Relaxed structures from a DFT study of a 3-layer stack of BN in Ab Ca Ab stacking; sites lettered from the bottom, anions in capitals

They can include metastable forms, forms that only their symmetry keeps from distorting, and reference structures, such as a clean host or a free molecule. Many lattices were held, and may come from another functional.

A free-standing sheet (3 B and 3 N atoms), relaxed in optB86b-vdW:
6
Lattice="2.1739 -1.2551 0 2.1739 1.2551 0 0 0 21" pbc="T T F"
N 0 0 7.244
B 1.449 0 7.244
B 0 0 10.5
N 2.899 0 10.5
N 0 0 13.756
B 1.449 0 13.756
